Relaxed structures from a DFT study of Cl at the coincidence interface of Mo(001) with TiN(001)

They can include metastable forms and reference structures, such as a clean host or a free molecule. Learned potentials proposed many of the starting structures, and made any amorphous part.

A periodic cell (ClMo73N36Ti36), relaxed in r2SCAN with the first 26 atoms held:
146
Lattice="6.3013 6.3013 0 -6.3013 6.3013 0 -0.3913 -0.3913 23.6406" pbc="T T T"
Ti 0.128 2.231 19.224
N -2.032 6.373 19.151
Ti 2.118 4.221 19.257
N -4.114 4.291 19.339
Ti 0.077 6.375 19.267
Ti -2.03 8.482 19.267
Ti 2.101 8.51 19.252
Ti 0.106 10.506 19.252
Ti -2.035 4.213 19.351
N 0.045 4.298 19.352
N 4.235 4.281 19.358
N 2.178 6.338 19.358
Ti -4.191 6.37 19.351
Ti 4.269 6.372 19.354
N 0.043 8.448 19.354
N -4.107 8.45 19.352
N 0.029 0.049 19.465
N -2.054 2.132 19.465
Mo -3.588 4.816 21.495
Mo -0.289 4.812 21.5
Mo 2.977 5.08 21.509
Mo -3.592 8.115 21.5
Mo -0.277 8.128 21.508
Mo -0.518 1.585 21.584
Mo 3.044 7.966 21.555
Mo -0.438 11.449 21.555
Mo 0.068 2.132 0.981
Mo -3.089 5.279 0.968
Mo 0.055 5.286 0.962
Mo 3.196 5.258 0.968
Mo -3.08 8.42 0.965
Mo 0.047 8.413 0.965
Mo 3.188 8.43 0.987
Mo 0.065 11.555 0.985
Mo -1.522 3.689 2.51
Mo 1.635 3.681 2.501
Mo -4.663 6.828 2.514
Mo -1.518 6.833 2.496
Mo 1.625 6.831 2.513
Mo -1.52 9.974 2.516
Mo 1.628 9.98 2.524
Mo 4.782 6.827 2.563
Mo 0.058 2.091 4.092
Mo -3.097 5.24 4.11
Mo 0.056 5.246 4.108
Mo 3.208 5.237 4.11
Mo -3.086 8.39 4.12
Mo 0.055 8.391 4.128
Mo 3.197 8.39 4.128
Mo 0.057 11.533 4.123
Mo -1.53 3.647 5.628
Mo 1.642 3.65 5.626
Mo -4.665 6.789 5.65
Mo -1.523 6.796 5.671
Mo 1.634 6.795 5.673
Mo 4.774 6.788 5.666
Mo 1.63 9.949 5.69
Mo -1.518 9.952 5.689
Mo 0.057 2.043 7.16
Mo 0.057 5.202 7.199
Mo 3.202 5.213 7.248
Mo -3.088 5.217 7.251
Mo 0.054 8.347 7.264
Mo -3.057 8.367 7.278
Mo 3.169 8.367 7.276
Mo 0.056 11.465 7.269
Mo -1.431 3.485 8.686
Mo 1.545 3.486 8.689
Mo -4.782 6.895 8.725
Mo 4.894 6.897 8.731
Mo -1.641 6.633 8.8
Mo 1.756 6.629 8.797
Mo -1.583 10.023 8.877
Mo 1.696 10.021 8.87
Mo 0.059 8.372 10.03
Mo 0.056 2.029 10.511
Cl 0.061 5.928 10.478
Mo -2.732 8.49 10.676
Mo 2.831 8.492 10.693
Mo 0.061 11.122 10.682
Mo -2.168 4.39 10.937
Mo 2.274 4.409 10.939
Mo -3.997 6.218 10.998
Mo 4.112 6.218 11.005
Ti 0.062 8.534 12.658
N -2.07 8.492 12.83
N 2.189 8.491 12.848
N 0.058 2.188 12.88
N 0.058 10.604 12.855
Ti 0.058 0.127 12.98
Ti -1.967 2.19 12.974
Ti 2.085 2.194 12.976
Ti -4.154 4.231 12.997
N -2.011 4.313 12.994
Ti 0.063 4.301 12.987
N 2.133 4.312 13.004
N -4.14 6.385 13.021
N 4.259 6.386 13.034
Ti -1.963 6.453 13.038
Ti -2.031 10.533 12.991
N 0.061 6.433 13.081
Ti 2.087 6.452 13.052
Ti -2.028 4.283 15.048
Ti -4.155 6.383 15.049
Ti -2.025 8.494 15.046
N 0.061 8.501 15.047
N 0.059 0.072 15.088
N -2.049 2.186 15.084
Ti 0.058 2.178 15.116
N 2.169 2.184 15.07
N -4.133 4.287 15.066
N 0.058 4.289 15.065
Ti 2.147 4.284 15.066
N 4.254 4.288 15.066
N -2.049 6.386 15.061
Ti 0.063 6.428 15.131
N 2.167 6.389 15.092
Ti 4.273 6.386 15.068
Ti 2.144 8.494 15.069
Ti 0.059 10.564 15.068
Ti 0.041 0.068 17.247
Ti -2.044 2.156 17.246
N 0.057 2.171 17.189
Ti -4.123 4.29 17.183
N -2.044 4.26 17.206
Ti 0.039 4.285 17.203
N 2.16 4.272 17.185
Ti 4.259 4.299 17.2
N -4.156 6.372 17.209
Ti -2.053 6.366 17.193
N 0.067 6.378 17.217
Ti 2.191 6.375 17.21
N 4.265 6.378 17.228
Ti -4.124 8.456 17.196
N -2.042 8.485 17.186
Ti 0.046 8.47 17.209
N 2.163 8.478 17.188
N 0.059 10.578 17.182
Mo -1.911 6.472 22.938
Mo 1.239 3.325 22.98
Mo -1.909 3.352 23.02
Mo -5.037 6.476 23.021
Mo 1.22 6.477 22.979
Mo -1.907 9.607 22.983
Mo 1.235 9.614 22.992
Mo 4.382 6.467 23.17

A periodic cell (ClMo74N36Ti36), relaxed in r2SCAN with the first 26 atoms held:
147
Lattice="6.3013 6.3013 0 -6.3013 6.3013 0 -0.3913 -0.3913 23.6406" pbc="T T T"
Ti 0.128 2.231 19.224
N -2.032 6.373 19.151
Ti 2.118 4.221 19.257
N -4.114 4.291 19.339
Ti 0.077 6.375 19.267
Ti -2.03 8.482 19.267
Ti 2.101 8.51 19.252
Ti 0.106 10.506 19.252
Ti -2.035 4.213 19.351
N 0.045 4.298 19.352
N 4.235 4.281 19.358
N 2.178 6.338 19.358
Ti -4.191 6.37 19.351
Ti 4.269 6.372 19.354
N 0.043 8.448 19.354
N -4.107 8.45 19.352
N 0.029 0.049 19.465
N -2.054 2.132 19.465
Mo -3.588 4.816 21.495
Mo -0.289 4.812 21.5
Mo 2.977 5.08 21.509
Mo -3.592 8.115 21.5
Mo -0.277 8.128 21.508
Mo -0.518 1.585 21.584
Mo 3.044 7.966 21.555
Mo -0.438 11.449 21.555
Mo -3.074 5.33 0.939
Mo 0.065 5.333 0.939
Mo 3.203 5.305 0.942
Mo -3.069 8.468 0.941
Mo 0.058 8.462 0.94
Mo 0.081 2.184 0.955
Mo 3.2 8.481 0.953
Mo 0.077 11.605 0.952
Mo -1.501 3.763 2.476
Mo 1.649 3.752 2.468
Mo -4.642 6.903 2.476
Mo -1.5 6.904 2.458
Mo 1.64 6.898 2.476
Mo 4.797 6.899 2.512
Mo -1.506 10.044 2.475
Mo 1.648 10.052 2.47
Mo 0.083 2.187 4.057
Mo -3.067 5.337 4.058
Mo 0.076 5.339 4.069
Mo 3.221 5.323 4.064
Mo -3.065 8.479 4.07
Mo 0.074 8.477 4.076
Mo 3.223 8.478 4.051
Mo 0.074 11.628 4.05
Mo -1.487 3.775 5.591
Mo 1.666 3.768 5.596
Mo -4.631 6.916 5.59
Mo -1.491 6.913 5.623
Mo 1.657 6.912 5.617
Mo 4.807 6.909 5.577
Mo -1.493 10.06 5.616
Mo 1.668 10.071 5.575
Mo 0.1 2.203 7.122
Mo 3.217 8.484 7.132
Mo 0.082 11.621 7.132
Mo 3.238 5.336 7.182
Mo -3.043 5.358 7.169
Mo 0.092 5.374 7.224
Mo -3.029 8.494 7.224
Mo 0.085 8.489 7.204
Mo 4.89 6.991 8.6
Mo 1.749 10.155 8.574
Mo 1.547 3.648 8.708
Mo -1.358 3.705 8.661
Mo -4.701 7.046 8.658
Mo -1.577 6.829 8.837
Mo 1.741 6.801 8.768
Mo -1.599 10.142 8.767
Mo 0.071 8.465 9.98
Mo 3.251 8.389 10.128
Mo -0.017 11.654 10.129
Mo 0.134 2.234 10.544
Mo 0.076 5.738 10.699
Mo -2.672 8.478 10.695
Cl 1.575 9.977 10.948
Mo 2.255 4.359 11.037
Mo -2.073 4.472 11.006
Mo 4.093 6.196 11.03
Mo -3.934 6.332 11.005
Ti 0.051 0.056 12.937
N 0.035 2.138 12.902
Ti -2.047 2.155 12.938
N 0.062 6.332 12.872
Ti 0.035 8.438 12.906
N -2.071 8.466 12.869
Ti 2.091 2.151 13.004
Ti 0.048 4.193 13.004
N -2.048 4.253 13.036
N -4.152 6.357 13.036
Ti -1.992 6.413 13.034
Ti 2.106 6.449 13.02
N 4.251 6.354 13.04
Ti -1.957 10.509 13.019
Ti -4.182 4.222 13.14
N 2.15 4.253 13.057
N 2.145 8.451 13.109
N 0.046 10.55 13.108
N 0.048 0.056 15.099
N -2.048 2.151 15.098
Ti 0.046 2.15 15.136
N 2.153 2.154 15.09
Ti -2.041 4.239 15.077
N 0.051 4.256 15.091
Ti 2.148 4.251 15.082
N 4.252 4.259 15.095
Ti -4.166 6.363 15.077
N -2.054 6.351 15.07
Ti 0.058 6.356 15.07
N 2.156 6.355 15.095
Ti 4.261 6.363 15.073
N 0.045 8.45 15.069
Ti -2.047 8.463 15.07
N -4.147 4.258 15.164
Ti 2.149 8.451 15.157
Ti 0.046 10.554 15.157
N 0.053 2.157 17.198
N -2.043 4.244 17.225
Ti -4.122 4.283 17.222
Ti 0.034 4.278 17.207
N 2.154 4.258 17.195
Ti 4.25 4.289 17.231
N -4.161 6.362 17.225
Ti -2.056 6.35 17.195
N 0.063 6.356 17.196
Ti 2.186 6.354 17.23
N 4.261 6.364 17.235
Ti -4.127 8.439 17.206
Ti 0.033 8.437 17.204
N -2.049 8.468 17.195
N 2.157 8.456 17.228
N 0.051 10.562 17.229
Ti 0.033 0.061 17.271
Ti -2.043 2.137 17.27
Mo -1.906 6.5 22.917
Mo -1.903 3.375 23.001
Mo 1.249 3.353 22.966
Mo -5.03 6.502 23.001
Mo 1.225 6.504 22.965
Mo -1.901 9.63 22.965
Mo 1.237 9.641 22.972
Mo 4.387 6.491 23.147

A periodic cell (ClMo73N36Ti36), relaxed in r2SCAN with the first 26 atoms held:
146
Lattice="6.3013 6.3013 0 -6.3013 6.3013 0 -0.3913 -0.3913 23.6406" pbc="T T T"
Ti 0.128 2.231 19.224
N -2.032 6.373 19.151
Ti 2.118 4.221 19.257
N -4.114 4.291 19.339
Ti 0.077 6.375 19.267
Ti -2.03 8.482 19.267
Ti 2.101 8.51 19.252
Ti 0.106 10.506 19.252
Ti -2.035 4.213 19.351
N 0.045 4.298 19.352
N 4.235 4.281 19.358
N 2.178 6.338 19.358
Ti -4.191 6.37 19.351
Ti 4.269 6.372 19.354
N 0.043 8.448 19.354
N -4.107 8.45 19.352
N 0.029 0.049 19.465
N -2.054 2.132 19.465
Mo -3.588 4.816 21.495
Mo -0.289 4.812 21.5
Mo 2.977 5.08 21.509
Mo -3.592 8.115 21.5
Mo -0.277 8.128 21.508
Mo -0.518 1.585 21.584
Mo 3.044 7.966 21.555
Mo -0.438 11.449 21.555
Mo 0.061 2.176 0.992
Mo -3.095 5.322 0.983
Mo 0.047 5.324 0.97
Mo 3.187 5.302 0.981
Mo -3.092 8.465 0.972
Mo 0.041 8.459 0.978
Mo 3.186 8.474 0.992
Mo 0.057 11.603 0.993
Mo -1.53 3.75 2.527
Mo 1.623 3.744 2.518
Mo -4.673 6.892 2.528
Mo -1.529 6.893 2.5
Mo 1.615 6.89 2.518
Mo -1.532 10.037 2.519
Mo 1.622 10.043 2.527
Mo 4.77 6.891 2.573
Mo 0.044 2.172 4.117
Mo 0.043 5.331 4.122
Mo 3.192 5.317 4.147
Mo -3.1 8.47 4.124
Mo 0.04 8.472 4.146
Mo 3.184 8.471 4.131
Mo 0.045 11.613 4.131
Mo -3.107 5.32 4.153
Mo -1.545 3.756 5.676
Mo 1.625 3.754 5.671
Mo -4.681 6.89 5.675
Mo -1.53 6.902 5.678
Mo 1.613 6.901 5.679
Mo 4.758 6.888 5.688
Mo -1.531 10.046 5.681
Mo 1.611 10.042 5.685
Mo 0.035 2.178 7.193
Mo -3.116 5.329 7.335
Mo 3.194 5.317 7.314
Mo 0.034 5.363 7.271
Mo -3.079 8.477 7.276
Mo 0.028 8.481 7.274
Mo 3.151 8.48 7.271
Mo 0.037 11.593 7.275
Mo -1.42 3.633 8.742
Mo 1.496 3.65 8.735
Mo -4.8 7.012 8.733
Mo 4.864 7.019 8.739
Mo -1.626 6.847 8.841
Mo 1.696 6.814 8.798
Mo 1.668 10.138 8.838
Mo -1.597 10.109 8.857
Mo -2.857 8.478 10.528
Mo 0.041 11.371 10.528
Mo 0.039 2.175 10.559
Mo 0.053 5.631 10.607
Cl 0.342 8.195 10.572
Mo 2.892 8.465 10.609
Mo -2.181 4.394 11.01
Mo 2.276 4.41 11.006
Mo -4.011 6.22 10.993
Mo 4.112 6.241 11.012
N -2.041 8.457 12.74
N 0.061 6.335 12.816
N 2.187 8.456 12.832
N 0.061 10.561 12.761
N 0.06 2.153 12.886
Ti 0.058 0.105 12.966
Ti -1.986 2.157 12.972
Ti 2.108 2.16 12.97
Ti -4.208 4.198 12.997
Ti 0.061 4.201 12.974
N -2.043 4.26 13.026
N 2.164 4.26 13.03
N -4.139 6.355 13.012
Ti -1.981 6.426 12.983
Ti 2.108 6.411 13.023
N 4.26 6.356 13.036
Ti 0.062 8.459 13.031
Ti -1.974 10.492 12.967
Ti -2.042 4.256 15.046
Ti -4.145 6.356 15.038
N -2.043 6.357 15.043
Ti 0.063 6.353 15.047
Ti -2.041 8.464 15.03
N -2.043 2.157 15.087
Ti 0.059 2.155 15.118
N -4.138 4.261 15.072
N 0.06 4.259 15.075
Ti 2.166 4.255 15.063
N -6.24 6.353 15.082
N 2.167 6.356 15.084
Ti 4.266 6.354 15.064
N -4.136 8.456 15.068
N 0.062 8.458 15.06
Ti 2.167 8.46 15.069
N -2.038 10.56 15.064
Ti 0.059 10.562 15.053
Ti 0.047 8.448 17.135
N 0.059 2.16 17.186
N -2.042 4.248 17.208
Ti -4.122 4.282 17.192
Ti 0.041 4.278 17.199
N 2.162 4.259 17.184
Ti 4.259 4.29 17.216
Ti -2.054 6.35 17.19
N -4.154 6.36 17.204
N 0.066 6.359 17.184
Ti 2.191 6.357 17.209
N 4.266 6.364 17.226
Ti -4.123 8.441 17.197
N -2.042 8.47 17.176
N 2.163 8.463 17.186
N 0.059 10.564 17.179
Ti 0.042 0.058 17.25
Ti -2.041 2.14 17.252
Mo -1.916 6.495 22.939
Mo 1.237 3.346 22.989
Mo -1.914 3.369 23.026
Mo -5.042 6.497 23.026
Mo 1.217 6.499 22.983
Mo -1.911 9.629 22.984
Mo 1.227 9.636 22.994
Mo 4.38 6.49 23.174

A periodic cell (ClMo73N36Ti36), relaxed in r2SCAN with the first 26 atoms held:
146
Lattice="6.3013 6.3013 0 -6.3013 6.3013 0 -0.3913 -0.3913 23.6406" pbc="T T T"
Ti 0.128 2.231 19.224
N -2.032 6.373 19.151
Ti 2.118 4.221 19.257
N -4.114 4.291 19.339
Ti 0.077 6.375 19.267
Ti -2.03 8.482 19.267
Ti 2.101 8.51 19.252
Ti 0.106 10.506 19.252
Ti -2.035 4.213 19.351
N 0.045 4.298 19.352
N 4.235 4.281 19.358
N 2.178 6.338 19.358
Ti -4.191 6.37 19.351
Ti 4.269 6.372 19.354
N 0.043 8.448 19.354
N -4.107 8.45 19.352
N 0.029 0.049 19.465
N -2.054 2.132 19.465
Mo -3.588 4.816 21.495
Mo -0.289 4.812 21.5
Mo 2.977 5.08 21.509
Mo -3.592 8.115 21.5
Mo -0.277 8.128 21.508
Mo -0.518 1.585 21.584
Mo 3.044 7.966 21.555
Mo -0.438 11.449 21.555
Mo 0.061 2.164 0.992
Mo -3.095 5.311 0.982
Mo 0.048 5.312 0.971
Mo 3.188 5.291 0.982
Mo 0.042 8.447 0.978
Mo -3.091 8.453 0.972
Mo 3.186 8.462 0.992
Mo 0.057 11.591 0.992
Mo -1.53 3.733 2.527
Mo 1.624 3.727 2.519
Mo -4.673 6.874 2.527
Mo -1.528 6.876 2.499
Mo 1.616 6.873 2.519
Mo -1.531 10.02 2.52
Mo 1.622 10.026 2.526
Mo 4.771 6.874 2.573
Mo 0.045 2.15 4.117
Mo -3.106 5.299 4.148
Mo 0.044 5.308 4.123
Mo -3.099 8.45 4.124
Mo 0.041 8.447 4.146
Mo 3.185 8.45 4.131
Mo 0.045 11.59 4.13
Mo 3.193 5.296 4.152
Mo -1.541 3.728 5.674
Mo 1.624 3.728 5.673
Mo -4.679 6.864 5.673
Mo -1.531 6.874 5.677
Mo 1.615 6.876 5.683
Mo 4.755 6.859 5.691
Mo -1.529 10.019 5.683
Mo 1.612 10.016 5.681
Mo 0.036 2.14 7.193
Mo -3.106 5.301 7.319
Mo 0.038 5.327 7.276
Mo 3.185 5.288 7.331
Mo -3.078 8.444 7.276
Mo 0.028 8.434 7.274
Mo 3.152 8.441 7.271
Mo 0.035 11.557 7.272
Mo -1.431 3.598 8.735
Mo 1.505 3.608 8.734
Mo -4.808 6.971 8.735
Mo 4.879 6.984 8.747
Mo 1.666 6.776 8.843
Mo -1.627 10.07 8.845
Mo 1.699 10.103 8.795
Mo -1.596 6.81 8.853
Mo 0.043 5.554 10.533
Mo -2.858 8.445 10.526
Mo 0.038 2.139 10.561
Mo 2.891 8.454 10.611
Cl 0.339 8.734 10.572
Mo 0.051 11.292 10.612
Mo -2.195 4.376 11.004
Mo 2.293 4.399 10.994
Mo -4.029 6.208 11.005
Mo 4.125 6.225 11.018
N 0.062 6.363 12.742
N -2.042 8.466 12.741
N 2.186 8.462 12.83
N 0.059 10.589 12.831
N 0.06 2.161 12.886
Ti 0.058 0.115 12.972
Ti -1.986 2.16 12.971
Ti 2.109 2.164 12.971
Ti -4.196 4.206 13.026
Ti 0.061 4.21 12.97
N -2.043 4.265 13.021
N 2.164 4.266 13.02
N -4.14 6.361 13.022
Ti -1.973 6.432 12.959
Ti 2.095 6.42 12.994
N 4.259 6.361 13.04
Ti 0.06 8.465 13.032
Ti -1.985 10.498 12.993
Ti -2.038 4.264 15.044
Ti -4.141 6.365 15.044
N -2.04 6.364 15.033
Ti 0.063 6.361 15.031
Ti -2.041 8.468 15.03
N 0.061 0.06 15.089
N -2.043 2.163 15.088
Ti 0.059 2.162 15.118
N -4.135 4.268 15.083
N 0.06 4.267 15.069
Ti 2.161 4.264 15.058
N 4.261 4.266 15.073
N 2.164 6.364 15.073
Ti 4.261 6.362 15.066
N -4.136 8.463 15.068
N 0.062 8.465 15.061
Ti 2.166 8.463 15.069
Ti 0.058 10.57 15.068
Ti 0.047 8.451 17.134
N 0.059 2.163 17.186
Ti -4.119 4.285 17.189
N -2.041 4.252 17.206
Ti 0.042 4.282 17.197
N 2.16 4.263 17.182
Ti 4.257 4.293 17.212
N -4.153 6.364 17.206
Ti -2.052 6.353 17.192
N 0.066 6.363 17.177
Ti 2.19 6.36 17.212
N 4.265 6.368 17.228
Ti -4.123 8.446 17.197
N -2.042 8.471 17.177
N 2.163 8.464 17.187
N 0.059 10.567 17.186
Ti 0.042 0.062 17.252
Ti -2.041 2.145 17.252
Mo -1.916 6.489 22.939
Mo 1.237 3.34 22.989
Mo -1.913 3.364 23.026
Mo -5.042 6.492 23.026
Mo 1.218 6.494 22.983
Mo -1.91 9.624 22.984
Mo 1.228 9.631 22.994
Mo 4.38 6.484 23.174

A slab (ClMo73N36Ti36), relaxed in r2SCAN with the first 26 atoms held:
146
Lattice="6.3013 6.3013 0 -6.3013 6.3013 0 0 0 35.49" pbc="T T F"
Ti 0.128 2.231 12.841
N -2.032 6.373 12.768
Ti 2.118 4.221 12.874
Ti 0.077 6.375 12.884
Ti -2.03 8.482 12.884
Ti 2.101 8.51 12.869
Ti 0.106 10.506 12.869
Ti -2.035 4.213 12.968
N -4.114 4.291 12.956
N 0.045 4.298 12.969
N 4.235 4.281 12.975
N 2.178 6.338 12.975
Ti -4.191 6.37 12.968
Ti 4.269 6.372 12.971
N 0.043 8.448 12.971
N -4.107 8.45 12.969
N 0.029 0.049 13.082
N -2.054 2.132 13.082
Mo -3.588 4.816 15.112
Mo -0.289 4.812 15.117
Mo 2.977 5.08 15.126
Mo -3.592 8.115 15.117
Mo -0.277 8.128 15.126
Mo -0.518 1.585 15.201
Mo 3.044 7.966 15.172
Mo -0.438 11.449 15.172
N 0.052 2.156 6.526
N -2.043 4.259 6.495
N 2.16 4.264 6.509
N -4.146 6.362 6.495
N 0.057 6.362 6.499
N 4.257 6.362 6.512
N -2.044 8.463 6.499
N 2.162 8.458 6.517
N 0.053 10.567 6.517
Ti 0.056 0.06 6.685
Ti -2.044 2.161 6.684
Ti 2.158 2.158 6.675
Ti -4.143 4.263 6.677
Ti 0.055 4.262 6.675
Ti 4.256 4.261 6.679
Ti -2.044 6.361 6.653
Ti 2.158 6.36 6.679
Ti 0.056 8.46 6.673
N -2.044 6.361 8.646
N 0.056 0.061 8.691
N -2.043 2.16 8.691
Ti 0.06 2.164 8.718
N 2.158 2.157 8.674
N -4.142 4.264 8.68
Ti -2.045 4.257 8.668
N 0.053 4.263 8.674
Ti 2.15 4.254 8.69
N 4.259 4.261 8.679
Ti -4.149 6.361 8.669
Ti 0.061 6.362 8.677
N 2.157 6.363 8.679
Ti 4.259 6.363 8.692
Ti -2.043 8.465 8.676
N 0.055 8.46 8.669
Ti 2.152 8.468 8.702
Ti 0.063 10.557 8.701
Ti 0.039 0.058 10.831
Ti -2.046 2.143 10.833
N 0.057 2.162 10.809
N -2.043 4.249 10.832
Ti -4.12 4.285 10.791
Ti 0.038 4.279 10.782
N 2.155 4.259 10.808
Ti 4.254 4.294 10.808
Ti -2.057 6.348 10.799
N -4.156 6.362 10.831
N 0.064 6.363 10.81
Ti 2.19 6.358 10.807
Ti -4.126 8.443 10.782
N -2.042 8.471 10.81
Ti 0.047 8.452 10.77
N 2.158 8.463 10.813
N 0.058 10.563 10.813
N 4.263 6.367 10.853
Mo 1.242 3.346 16.614
Mo -1.914 6.49 16.564
Mo 1.224 6.498 16.613
Mo -1.907 9.628 16.614
Mo 1.232 9.637 16.626
Mo -1.909 3.365 16.655
Mo -5.04 6.496 16.655
Mo 4.383 6.486 16.807
Mo -3.48 4.923 18.232
Mo -0.338 4.928 18.23
Mo 2.802 4.905 18.234
Mo -3.475 8.067 18.229
Mo -0.344 8.059 18.228
Mo 2.795 8.076 18.247
Mo -0.327 11.2 18.247
Mo -0.324 1.778 18.256
Mo -1.912 3.349 19.811
Mo 1.24 3.341 19.793
Mo -5.054 6.49 19.808
Mo -1.911 6.492 19.768
Mo 1.231 6.488 19.795
Mo -1.916 9.634 19.796
Mo 1.237 9.64 19.808
Mo 4.389 6.49 19.854
Mo -0.337 1.766 21.388
Mo -3.488 4.916 21.374
Mo -0.338 4.917 21.382
Mo 2.812 4.914 21.385
Mo -3.485 8.066 21.378
Mo -0.34 8.062 21.377
Mo 2.814 8.066 21.384
Mo -0.335 11.214 21.381
Mo 1.239 3.342 22.939
Mo -1.912 6.489 22.947
Mo -1.916 3.338 22.973
Mo -5.066 6.487 22.967
Mo 1.239 6.496 22.968
Mo 4.387 6.489 22.976
Mo -1.909 9.641 22.969
Mo 1.238 9.639 22.978
Mo -0.347 1.758 24.521
Mo -3.489 4.903 24.509
Mo -0.35 4.928 24.531
Mo 2.825 4.926 24.529
Mo -3.476 8.058 24.521
Mo -0.334 8.066 24.521
Mo 2.808 8.068 24.516
Mo -0.336 11.203 24.51
Mo 1.237 3.342 26.058
Mo -5.063 6.472 26.125
Mo -1.925 6.479 26.128
Mo 4.398 6.481 26.144
Mo 1.24 9.644 26.149
Mo -1.928 3.334 26.16
Mo 1.239 6.514 26.156
Mo -1.897 9.634 26.158
Mo 2.973 7.955 27.538
Mo -0.293 1.868 27.589
Mo -0.245 4.882 27.598
Mo 2.72 4.863 27.597
Mo -3.583 4.958 27.583
Mo -0.525 7.923 27.553
Mo -3.513 8.16 27.59
Mo -0.239 11.233 27.576
Mo 1.241 3.366 28.966
Cl 1.235 11.238 29.604

A slab (ClMo73N36Ti36), relaxed in r2SCAN with the first 26 atoms held:
146
Lattice="6.3013 6.3013 0 -6.3013 6.3013 0 0 0 35.49" pbc="T T F"
Ti 0.128 2.231 12.841
N -2.032 6.373 12.768
Ti 2.118 4.221 12.874
Ti 0.077 6.375 12.884
Ti -2.03 8.482 12.884
Ti 2.101 8.51 12.869
Ti 0.106 10.506 12.869
Ti -2.035 4.213 12.968
N -4.114 4.291 12.956
N 0.045 4.298 12.969
N 4.235 4.281 12.975
N 2.178 6.338 12.975
Ti -4.191 6.37 12.968
Ti 4.269 6.372 12.971
N 0.043 8.448 12.971
N -4.107 8.45 12.969
N 0.029 0.049 13.082
N -2.054 2.132 13.082
Mo -3.588 4.816 15.112
Mo -0.289 4.812 15.117
Mo 2.977 5.08 15.126
Mo -3.592 8.115 15.117
Mo -0.277 8.128 15.126
Mo -0.518 1.585 15.201
Mo 3.044 7.966 15.172
Mo -0.438 11.449 15.172
N 0.052 2.156 6.526
N -2.043 4.259 6.495
N 2.16 4.264 6.509
N -4.146 6.362 6.495
N 0.057 6.362 6.499
N 4.258 6.362 6.512
N -2.044 8.463 6.499
N 2.162 8.458 6.517
N 0.053 10.567 6.517
Ti 0.056 0.06 6.685
Ti -2.045 2.161 6.684
Ti 2.158 2.158 6.675
Ti -4.143 4.263 6.677
Ti 0.055 4.262 6.675
Ti 4.256 4.261 6.679
Ti -2.044 6.361 6.653
Ti 2.158 6.36 6.679
Ti 0.056 8.46 6.673
N -2.044 6.361 8.646
N 0.056 0.06 8.691
N -2.043 2.16 8.691
Ti 0.06 2.164 8.718
N 2.158 2.157 8.674
N -4.142 4.264 8.68
Ti -2.045 4.257 8.668
N 0.053 4.262 8.674
Ti 2.15 4.254 8.69
N 4.259 4.261 8.679
Ti -4.149 6.361 8.669
Ti 0.061 6.362 8.677
N 2.157 6.363 8.679
Ti 4.259 6.363 8.692
Ti -2.043 8.465 8.676
N 0.055 8.46 8.669
Ti 2.152 8.468 8.702
Ti 0.062 10.557 8.701
Ti 0.039 0.058 10.83
Ti -2.046 2.143 10.833
N 0.057 2.162 10.809
N -2.043 4.249 10.832
Ti -4.12 4.285 10.791
Ti 0.038 4.279 10.782
N 2.155 4.259 10.808
Ti 4.254 4.294 10.808
Ti -2.057 6.348 10.798
N -4.156 6.362 10.831
N 0.064 6.363 10.81
Ti 2.19 6.358 10.807
Ti -4.126 8.443 10.782
N -2.042 8.471 10.811
Ti 0.047 8.452 10.77
N 2.159 8.463 10.813
N 0.058 10.563 10.813
N 4.263 6.367 10.853
Mo 1.243 3.347 16.613
Mo -1.914 6.491 16.563
Mo 1.224 6.499 16.614
Mo -1.906 9.629 16.615
Mo 1.233 9.638 16.626
Mo -1.908 3.366 16.654
Mo -5.04 6.497 16.655
Mo 4.384 6.487 16.807
Mo -3.48 4.926 18.233
Mo -0.336 4.931 18.229
Mo 2.802 4.907 18.234
Mo -3.474 8.068 18.229
Mo -0.343 8.063 18.227
Mo 2.796 8.08 18.246
Mo -0.325 11.203 18.248
Mo -0.325 1.78 18.257
Mo 1.24 3.345 19.792
Mo -1.911 3.353 19.809
Mo -5.053 6.494 19.808
Mo -1.909 6.497 19.768
Mo 1.233 6.492 19.795
Mo -1.914 9.637 19.797
Mo 1.239 9.646 19.809
Mo 4.39 6.494 19.854
Mo -0.335 1.769 21.39
Mo -3.485 4.921 21.38
Mo -0.335 4.921 21.38
Mo 2.814 4.918 21.386
Mo -3.486 8.069 21.377
Mo -0.336 8.069 21.371
Mo 2.812 8.072 21.381
Mo -0.337 11.219 21.386
Mo 1.243 3.343 22.935
Mo -1.912 6.495 22.943
Mo -1.914 3.343 22.968
Mo -5.063 6.49 22.971
Mo 1.243 6.497 22.967
Mo 4.391 6.492 22.974
Mo -1.908 9.647 22.97
Mo 1.239 9.648 22.982
Mo -0.342 1.763 24.522
Mo -3.496 4.916 24.532
Mo -0.336 4.929 24.528
Mo 2.822 4.928 24.539
Mo -3.48 8.059 24.512
Mo -0.325 8.08 24.499
Mo 2.8 8.085 24.498
Mo -0.324 11.212 24.525
Mo -1.939 3.347 26.146
Mo 1.241 3.333 26.057
Mo -1.892 6.502 26.104
Mo 4.387 6.512 26.123
Mo -1.903 9.645 26.143
Mo -5.059 6.472 26.156
Mo 1.253 6.514 26.161
Mo 1.224 9.64 26.195
Mo -0.363 7.957 27.518
Mo 2.805 8.104 27.504
Mo -0.259 1.823 27.58
Mo -0.277 4.81 27.6
Mo -3.278 5.073 27.564
Mo -3.588 8.084 27.583
Mo -0.556 11.303 27.596
Mo 2.778 4.844 27.673
Mo 1.237 3.306 28.977
Cl 4.373 5.029 29.658
